Relaxed structures: BaPd2GeAs

Films of BaPd2GeAs with (100) faces were cut to different thicknesses. Each has the bulk's composition, and bare surfaces. Indices refer to the conventional cell of the ordered crystal (I4/mmm). The in-plane lattice was held at the bulk's, and all atoms relaxed.

The (100) surface of BaPd2GeAs (I4/mmm), 4.4 Å film, relaxed in r2SCAN:
20
Lattice="21.294 0 0 0 4.4481 0 0 0 15.1976" pbc="T T F"
Ba 7.916 2.224 6.201
Ba 13.378 2.224 6.201
Pd 10.647 0 6.366
Ge 5.154 0 6.492
Ge 16.14 0 6.492
Pd 3.957 2.224 6.735
Pd 17.337 2.224 6.735
As 1.41 2.224 6.812
As 19.884 2.224 6.812
Pd 0 0 6.938
Pd 10.647 2.224 8.259
As 9.237 0 8.385
As 12.057 0 8.385
Pd 6.69 0 8.463
Pd 14.604 0 8.463
Ge 5.493 2.224 8.705
Ge 15.801 2.224 8.705
Pd 0 2.224 8.831
Ba 2.731 0 8.996
Ba 18.563 0 8.996

The (100) surface of BaPd2GeAs (I4/mmm), 4.4 Å film, relaxed in PBEsol:
20
Lattice="21.0409 0 0 0 4.3959 0 0 0 15.1976" pbc="T T F"
Ba 7.902 2.198 6.324
Ba 13.139 2.198 6.324
Ge 5.09 0 6.491
Ge 15.95 0 6.491
Pd 10.52 0 6.582
As 1.413 2.198 6.59
As 19.628 2.198 6.59
Pd 3.91 2.198 6.714
Pd 17.131 2.198 6.714
Pd 0 0 6.781
Pd 10.52 2.198 8.417
Pd 6.611 0 8.483
Pd 14.43 0 8.483
As 9.107 0 8.607
As 11.934 0 8.607
Pd 0 2.198 8.615
Ge 5.43 2.198 8.706
Ge 15.611 2.198 8.706
Ba 2.618 0 8.874
Ba 18.423 0 8.874

The (100) surface of BaPd2GeAs (I4/mmm), 6.6 Å film, relaxed in r2SCAN:
30
Lattice="21.294 0 0 0 4.4481 0 0 0 17.3951" pbc="T T F"
Pd 0 0 6.296
Ba 7.991 2.224 6.418
Ba 13.303 2.224 6.418
Ge 5.147 0 6.535
Ge 16.147 0 6.535
As 1.282 2.224 6.465
As 20.012 2.224 6.465
Pd 3.985 2.224 6.615
Pd 17.309 2.224 6.615
Pd 10.647 0 6.873
Ba 2.4 0 8.698
Pd 6.481 0 8.698
As 8.988 0 8.698
As 12.306 0 8.698
Pd 14.813 0 8.698
Ba 18.894 0 8.698
Pd 0 2.224 8.698
Ge 5.336 2.224 8.698
Pd 10.647 2.224 8.698
Ge 15.958 2.224 8.698
Pd 10.647 0 10.522
Pd 3.985 2.224 10.78
Pd 17.309 2.224 10.78
Ge 5.147 0 10.86
Ge 16.147 0 10.86
As 1.282 2.224 10.93
As 20.012 2.224 10.93
Ba 7.991 2.224 10.977
Ba 13.303 2.224 10.977
Pd 0 0 11.1

The (100) surface of BaPd2GeAs (I4/mmm), 6.6 Å film, relaxed in PBEsol:
30
Lattice="21.0409 0 0 0 4.3959 0 0 0 17.3951" pbc="T T F"
Pd 0 0 6.427
Ba 7.92 2.198 6.433
Ba 13.121 2.198 6.433
Ge 5.098 0 6.54
Ge 15.942 0 6.54
As 1.314 2.198 6.504
As 19.727 2.198 6.504
Pd 3.926 2.198 6.608
Pd 17.115 2.198 6.608
Pd 10.52 0 6.857
Ba 2.416 0 8.698
Pd 6.43 0 8.698
As 8.901 0 8.698
As 12.14 0 8.698
Pd 14.611 0 8.698
Ba 18.625 0 8.698
Pd 0 2.198 8.698
Ge 5.28 2.198 8.698
Pd 10.52 2.198 8.698
Ge 15.761 2.198 8.698
Pd 10.52 0 10.538
Pd 3.926 2.198 10.787
Pd 17.115 2.198 10.787
Ge 5.098 0 10.855
Ge 15.942 0 10.855
As 1.314 2.198 10.891
As 19.727 2.198 10.891
Pd 0 0 10.968
Ba 7.92 2.198 10.962
Ba 13.121 2.198 10.962

The (100) surface of BaPd2GeAs (I4/mmm), 8.8 Å film, relaxed in r2SCAN:
40
Lattice="21.294 0 0 0 4.4481 0 0 0 19.5927" pbc="T T F"
Pd 0 0 6.416
Pd 3.984 2.224 6.448
Ba 7.926 2.224 6.398
Ba 13.368 2.224 6.398
Pd 17.31 2.224 6.448
Ge 5.225 0 6.473
Ge 16.069 0 6.473
As 1.263 2.224 6.61
As 20.031 2.224 6.61
Pd 10.647 0 6.743
Ge 5.25 2.224 8.606
Pd 10.647 2.224 8.593
Ge 16.044 2.224 8.606
Ba 2.565 0 8.659
Pd 6.499 0 8.678
As 9.084 0 8.673
As 12.21 0 8.673
Pd 14.795 0 8.678
Ba 18.729 0 8.659
Pd 0 2.224 8.88
Pd 10.647 0 10.712
As 1.563 2.224 10.92
Pd 4.148 2.224 10.914
Ba 8.082 2.224 10.933
Ba 13.212 2.224 10.933
Pd 17.146 2.224 10.914
As 19.731 2.224 10.92
Pd 0 0 11
Ge 5.397 0 10.987
Ge 15.897 0 10.987
Pd 0 2.224 12.849
As 9.384 0 12.983
As 11.91 0 12.983
Pd 6.663 0 13.145
Pd 14.631 0 13.145
Ge 5.422 2.224 13.119
Ge 15.872 2.224 13.119
Ba 2.721 0 13.194
Ba 18.573 0 13.194
Pd 10.647 2.224 13.177

The (100) surface of BaPd2GeAs (I4/mmm), 8.8 Å film, relaxed in PBEsol:
40
Lattice="21.0409 0 0 0 4.3959 0 0 0 19.5927" pbc="T T F"
Ba 7.866 2.198 6.435
Ba 13.175 2.198 6.435
Pd 0 0 6.483
Ge 5.15 0 6.499
Ge 15.891 0 6.499
Pd 3.909 2.198 6.473
Pd 17.131 2.198 6.473
As 1.282 2.198 6.623
As 19.759 2.198 6.623
Pd 10.52 0 6.767
Ge 5.193 2.198 8.631
Pd 10.52 2.198 8.633
Ge 15.848 2.198 8.631
Ba 2.54 0 8.672
Pd 6.449 0 8.676
As 8.987 0 8.701
As 12.054 0 8.701
Pd 14.592 0 8.676
Ba 18.501 0 8.672
Pd 0 2.198 8.86
Pd 10.52 0 10.733
As 1.533 2.198 10.892
Pd 4.071 2.198 10.916
Ba 7.98 2.198 10.921
Ba 13.06 2.198 10.921
Pd 16.969 2.198 10.916
As 19.508 2.198 10.892
Pd 0 0 10.96
Ge 5.327 0 10.962
Ge 15.713 0 10.962
Pd 0 2.198 12.825
As 9.238 0 12.97
As 11.803 0 12.97
Pd 6.611 0 13.12
Pd 14.43 0 13.12
Ge 5.37 2.198 13.093
Pd 10.52 2.198 13.11
Ge 15.67 2.198 13.093
Ba 2.655 0 13.158
Ba 18.386 0 13.158

The (100) surface of BaPd2GeAs (I4/mmm), 8.8 Å film, relaxed in r2SCAN+rVV10:
40
Lattice="21.1679 0 0 0 4.4261 0 0 0 19.5927" pbc="T T F"
Pd 0 0 6.425
Ba 7.908 2.213 6.395
Ba 13.26 2.213 6.395
Ge 5.203 0 6.479
Ge 15.964 0 6.479
Pd 3.956 2.213 6.451
Pd 17.211 2.213 6.451
As 1.268 2.213 6.604
As 19.9 2.213 6.604
Pd 10.584 0 6.75
Ge 5.226 2.213 8.605
Pd 10.584 2.213 8.623
Ge 15.942 2.213 8.605
Ba 2.555 0 8.661
Pd 6.468 0 8.686
As 9.033 0 8.69
As 12.134 0 8.69
Pd 14.7 0 8.686
Ba 18.612 0 8.661
Pd 0 2.213 8.862
Pd 10.584 0 10.73
As 1.551 2.213 10.903
Pd 4.116 2.213 10.906
Ba 8.028 2.213 10.932
Ba 13.139 2.213 10.932
Pd 17.052 2.213 10.906
As 19.617 2.213 10.903
Pd 0 0 10.97
Ge 5.358 0 10.987
Ge 15.809 0 10.987
Pd 0 2.213 12.843
As 9.316 0 12.989
As 11.852 0 12.989
Pd 6.628 0 13.142
Pd 14.54 0 13.142
Ge 5.38 2.213 13.114
Ge 15.787 2.213 13.114
Ba 2.676 0 13.197
Ba 18.492 0 13.197
Pd 10.584 2.213 13.168
